Relaxed point defects in GaGe2Sb (I-42d)

Each is one defect in a periodic cell, named by the atoms that it adds and removes. Nearby atoms may have rearranged, and its site needn't be the most stable one. Unless it was free, the lattice is the bulk crystal's, which may come from another functional.

One interstitial Cu atom (CuGa16Ge32Sb16), relaxed in r2SCAN+rVV10 with the lattice free:
65
Lattice="-11.831 -0.0116 0.0041 -0.0116 -11.7869 -0.0013 -0.0041 0.0013 11.88" pbc="T T T"
Ga -0.007 -5.906 0.011
Sb -2.955 -2.945 0.002
Ge -10.51 -10.32 1.413
Ge -7.198 -1.523 1.444
Ge -4.646 -10.314 1.464
Ge -1.318 -7.406 1.467
Ge -7.204 -7.347 1.485
Ge -10.535 -4.424 1.48
Ge -4.606 -4.435 1.468
Ge -1.291 -1.442 1.495
Sb -8.833 -11.792 2.935
Ga -11.83 -8.874 2.956
Ga -5.92 -8.838 2.962
Sb -8.89 -5.905 2.964
Sb -2.952 -5.907 2.954
Ga -5.92 -2.981 2.956
Ga -0.008 -2.942 2.967
Sb -3 -0.009 2.966
Cu -11.631 -11.55 3.363
Ge -7.393 -10.133 4.45
Ge -10.36 -7.571 4.445
Ge -4.444 -7.538 4.44
Ge -7.407 -4.259 4.443
Ge -1.489 -4.247 4.443
Ge -4.462 -1.674 4.449
Ge -1.539 -10.139 4.48
Ge -10.34 -1.66 4.466
Ga -8.88 -8.853 5.93
Sb -11.835 -5.909 5.92
Sb -5.931 -5.904 5.934
Ga -2.983 -2.973 5.924
Sb -5.916 -0.007 5.93
Ga -2.994 -8.794 5.977
Ga -8.846 -2.964 5.963
Sb -0.02 -0.012 6.045
Ge -10.169 -10.301 7.446
Ge -4.265 -10.332 7.413
Ge -7.579 -7.383 7.415
Ge -1.644 -7.35 7.432
Ge -10.19 -4.434 7.409
Ge -4.278 -4.435 7.42
Ge -7.57 -1.463 7.43
Ge -1.702 -1.532 7.45
Ga -8.887 -11.792 8.92
Sb -5.921 -8.857 8.893
Sb -11.834 -8.84 8.922
Ga -8.879 -5.901 8.89
Ga -2.97 -5.894 8.911
Sb -5.921 -2.951 8.902
Sb -0.013 -2.978 8.914
Ga -2.967 -0.013 8.912
Ge -7.399 -10.492 10.385
Ge -1.498 -10.49 10.374
Ge -10.356 -7.176 10.39
Ge -4.451 -7.202 10.378
Ge -7.4 -4.609 10.374
Ge -1.496 -4.614 10.409
Ge -10.359 -1.324 10.378
Ge -4.443 -1.311 10.391
Ga -0.004 -0.003 11.845
Sb -2.984 -8.857 11.862
Sb -8.84 -8.804 11.854
Ga -5.916 -5.892 11.861
Sb -8.883 -2.971 11.86
Ga -5.922 -0.012 11.865
